Relaxed structures from a DFT study of the reaction H* + H* → H2(g) (recombinative desorption; both atoms leave one Si atom) with both atoms from the first of two neighbouring top atoms that aren't dimerised (SiH-H and SiH-H) on H-covered Si(001)-2×1, strained by −3.0% in its plane

They can include metastable forms and reference structures, such as a clean host or a free molecule. Learned potentials proposed many of the starting structures, and made any amorphous part.

A slab (H50Si112), relaxed in r2SCAN+rVV10 with the first 64 atoms held:
162
Lattice="14.9135 0 0 0 14.9135 0 0 0 27.5" pbc="T T F"
H 1.864 0.753 6
H 5.593 0.753 6
H 9.321 0.753 6
H 13.049 0.753 6
H 1.864 2.975 6
H 5.593 2.975 6
H 9.321 2.975 6
H 13.049 2.975 6
H 1.864 4.482 6
H 5.593 4.482 6
H 9.321 4.482 6
H 13.049 4.482 6
H 1.864 6.704 6
H 5.593 6.704 6
H 9.321 6.704 6
H 13.049 6.704 6
H 1.864 8.21 6
H 5.593 8.21 6
H 9.321 8.21 6
H 13.049 8.21 6
H 1.864 10.432 6
H 5.593 10.432 6
H 9.321 10.432 6
H 13.049 10.432 6
H 1.864 11.938 6
H 5.593 11.938 6
H 9.321 11.938 6
H 13.049 11.938 6
H 1.864 14.16 6
H 5.593 14.16 6
H 9.321 14.16 6
H 13.049 14.16 6
Si 1.864 1.864 6.993
Si 5.593 1.864 6.993
Si 9.321 1.864 6.993
Si 13.049 1.864 6.993
Si 1.864 5.593 6.993
Si 5.593 5.593 6.993
Si 9.321 5.593 6.993
Si 13.049 5.593 6.993
Si 1.864 9.321 6.993
Si 5.593 9.321 6.993
Si 9.321 9.321 6.993
Si 13.049 9.321 6.993
Si 1.864 13.049 6.993
Si 5.593 13.049 6.993
Si 9.321 13.049 6.993
Si 13.049 13.049 6.993
Si 0 1.864 8.38
Si 3.728 1.864 8.38
Si 7.457 1.864 8.38
Si 11.185 1.864 8.38
Si 0 5.593 8.38
Si 3.728 5.593 8.38
Si 7.457 5.593 8.38
Si 11.185 5.593 8.38
Si 0 9.321 8.38
Si 3.728 9.321 8.38
Si 7.457 9.321 8.38
Si 11.185 9.321 8.38
Si 0 13.049 8.38
Si 3.728 13.049 8.38
Si 7.457 13.049 8.38
Si 11.185 13.049 8.38
Si 3.761 0 9.768
Si 7.424 0 9.767
Si 11.218 0 9.767
Si 14.881 0 9.768
Si 3.754 3.725 9.759
Si 7.44 3.732 9.776
Si 11.202 3.732 9.776
Si 14.888 3.725 9.759
Si 3.76 7.457 9.767
Si 7.419 7.457 9.767
Si 11.223 7.457 9.767
Si 14.882 7.457 9.767
Si 3.754 11.189 9.76
Si 7.44 11.182 9.776
Si 11.202 11.181 9.776
Si 14.888 11.189 9.76
Si 1.864 0 11.081
Si 9.321 0 11.079
Si 1.864 3.727 11.081
Si 9.321 3.765 11.13
Si 1.864 7.457 11.081
Si 9.321 7.457 11.073
Si 9.321 11.148 11.13
Si 1.864 11.187 11.081
Si 5.593 0 11.232
Si 13.049 0 11.231
Si 5.587 3.712 11.206
Si 13.056 3.712 11.206
Si 5.59 7.457 11.231
Si 13.053 7.457 11.23
Si 5.587 11.201 11.206
Si 13.055 11.201 11.206
Si 1.864 1.864 12.434
Si 9.32 1.866 12.437
Si 1.864 5.591 12.434
Si 1.864 9.323 12.433
Si 1.864 13.05 12.435
Si 9.321 13.047 12.437
Si 9.321 5.654 12.497
Si 9.32 9.259 12.497
Si 5.581 5.565 12.622
Si 13.061 5.565 12.622
Si 5.581 9.349 12.622
Si 13.061 9.349 12.622
Si 5.592 1.865 12.652
Si 13.049 1.865 12.652
Si 5.593 13.049 12.652
Si 13.049 13.049 12.652
Si 0.089 1.865 13.938
Si 3.638 1.865 13.938
Si 7.548 1.865 13.941
Si 11.094 1.865 13.94
Si 0.085 5.588 13.931
Si 3.643 5.588 13.931
Si 7.502 5.587 13.947
Si 11.14 5.588 13.947
Si 0.085 9.325 13.931
Si 3.642 9.325 13.931
Si 7.502 9.326 13.947
Si 11.139 9.326 13.946
Si 0.09 13.049 13.938
Si 3.639 13.048 13.939
Si 7.548 13.049 13.94
Si 11.095 13.049 13.94
Si 0.666 0 15.202
Si 3.062 0 15.202
Si 8.123 0 15.206
Si 10.519 0.001 15.206
Si 0.666 3.73 15.202
Si 3.061 3.73 15.202
Si 8.123 3.729 15.209
Si 10.52 3.729 15.208
Si 0.671 7.457 15.185
Si 3.057 7.457 15.185
Si 0.666 11.183 15.201
Si 3.062 11.183 15.202
Si 8.122 11.185 15.209
Si 10.52 11.184 15.209
Si 7.293 7.457 15.31
Si 11.348 7.457 15.309
H 5.916 7.456 15.88
H 12.723 7.458 15.883
H 8.239 7.457 16.454
H 10.399 7.457 16.452
H 0.087 0 16.577
H 3.64 0.001 16.578
H 7.544 -0.001 16.581
H 11.098 0.001 16.581
H 0.085 3.73 16.576
H 3.641 3.731 16.577
H 7.549 3.718 16.587
H 11.095 3.717 16.586
H 0.131 7.456 16.575
H 3.596 7.458 16.575
H 0.086 11.182 16.576
H 3.641 11.182 16.577
H 7.548 11.197 16.587
H 11.094 11.195 16.586

A slab (H48Si112), relaxed in r2SCAN+rVV10 with the first 64 atoms held:
160
Lattice="14.9135 0 0 0 14.9135 0 0 0 27.5" pbc="T T F"
H 1.864 0.753 6
H 5.593 0.753 6
H 9.321 0.753 6
H 13.049 0.753 6
H 1.864 2.975 6
H 5.593 2.975 6
H 9.321 2.975 6
H 13.049 2.975 6
H 1.864 4.482 6
H 5.593 4.482 6
H 9.321 4.482 6
H 13.049 4.482 6
H 1.864 6.704 6
H 5.593 6.704 6
H 9.321 6.704 6
H 13.049 6.704 6
H 1.864 8.21 6
H 5.593 8.21 6
H 9.321 8.21 6
H 13.049 8.21 6
H 1.864 10.432 6
H 5.593 10.432 6
H 9.321 10.432 6
H 13.049 10.432 6
H 1.864 11.938 6
H 5.593 11.938 6
H 9.321 11.938 6
H 13.049 11.938 6
H 1.864 14.16 6
H 5.593 14.16 6
H 9.321 14.16 6
H 13.049 14.16 6
Si 1.864 1.864 6.993
Si 5.593 1.864 6.993
Si 9.321 1.864 6.993
Si 13.049 1.864 6.993
Si 1.864 5.593 6.993
Si 5.593 5.593 6.993
Si 9.321 5.593 6.993
Si 13.049 5.593 6.993
Si 1.864 9.321 6.993
Si 5.593 9.321 6.993
Si 9.321 9.321 6.993
Si 13.049 9.321 6.993
Si 1.864 13.049 6.993
Si 5.593 13.049 6.993
Si 9.321 13.049 6.993
Si 13.049 13.049 6.993
Si 0 1.864 8.38
Si 3.728 1.864 8.38
Si 7.457 1.864 8.38
Si 11.185 1.864 8.38
Si 0 5.593 8.38
Si 3.728 5.593 8.38
Si 7.457 5.593 8.38
Si 11.185 5.593 8.38
Si 0 9.321 8.38
Si 3.728 9.321 8.38
Si 7.457 9.321 8.38
Si 11.185 9.321 8.38
Si 0 13.049 8.38
Si 3.728 13.049 8.38
Si 7.457 13.049 8.38
Si 11.185 13.049 8.38
Si 3.759 0 9.767
Si 7.423 0 9.767
Si 11.215 0 9.768
Si 14.88 0 9.769
Si 3.762 3.729 9.768
Si 7.427 3.729 9.769
Si 11.21 3.73 9.77
Si 14.885 3.728 9.766
Si 3.762 7.457 9.767
Si 7.42 7.457 9.766
Si 11.222 7.457 9.762
Si 14.885 7.457 9.768
Si 3.762 11.185 9.768
Si 7.427 11.185 9.769
Si 11.21 11.184 9.77
Si 14.885 11.186 9.766
Si 1.863 0 11.082
Si 9.319 0 11.082
Si 1.866 3.728 11.081
Si 9.317 3.739 11.096
Si 1.866 7.457 11.082
Si 9.326 7.457 11.067
Si 1.865 11.186 11.081
Si 9.317 11.175 11.095
Si 5.591 0 11.228
Si 13.047 0 11.231
Si 5.595 3.729 11.23
Si 13.05 3.72 11.221
Si 5.592 7.457 11.234
Si 13.049 7.457 11.227
Si 5.595 11.184 11.23
Si 13.05 11.194 11.221
Si 1.863 1.864 12.435
Si 9.315 1.865 12.436
Si 1.867 5.592 12.434
Si 9.299 5.618 12.443
Si 1.867 9.322 12.434
Si 9.298 9.296 12.443
Si 1.864 13.05 12.436
Si 9.316 13.048 12.436
Si 13.058 5.585 12.639
Si 13.058 9.328 12.639
Si 5.592 1.864 12.651
Si 13.046 1.864 12.656
Si 5.607 5.591 12.655
Si 5.607 9.322 12.655
Si 5.592 13.05 12.651
Si 13.046 13.049 12.656
Si 0.089 1.864 13.939
Si 3.639 1.864 13.938
Si 7.543 1.871 13.941
Si 11.089 1.862 13.94
Si 0.091 5.59 13.938
Si 3.645 5.591 13.935
Si 11.094 5.551 13.916
Si 0.091 9.324 13.938
Si 3.645 9.322 13.934
Si 11.093 9.363 13.916
Si 0.089 13.049 13.94
Si 3.639 13.049 13.939
Si 7.543 13.043 13.941
Si 11.089 13.051 13.941
Si 7.547 5.666 13.97
Si 7.547 9.248 13.971
Si 0.667 0 15.204
Si 3.062 0 15.203
Si 8.115 0 15.204
Si 10.51 0 15.206
Si 0.669 3.727 15.204
Si 3.064 3.73 15.203
Si 10.494 3.716 15.212
Si 8.098 3.754 15.191
Si 0.668 7.457 15.198
Si 3.066 7.457 15.199
Si 10.797 7.457 15.185
Si 0.67 11.186 15.204
Si 3.065 11.183 15.202
Si 8.098 11.16 15.191
Si 10.493 11.197 15.212
Si 7.577 7.457 15.51
H 9.273 7.455 15.784
H 11.472 7.458 16.515
H 0.087 0 16.579
H 3.64 0.001 16.579
H 7.539 -0.001 16.58
H 11.093 0.001 16.58
H 0.087 3.731 16.578
H 3.642 3.729 16.578
H 7.535 3.736 16.573
H 11.088 3.736 16.58
H 0.088 7.456 16.573
H 3.64 7.458 16.576
H 0.089 11.182 16.579
H 3.643 11.184 16.578
H 7.534 11.177 16.573
H 11.087 11.177 16.581
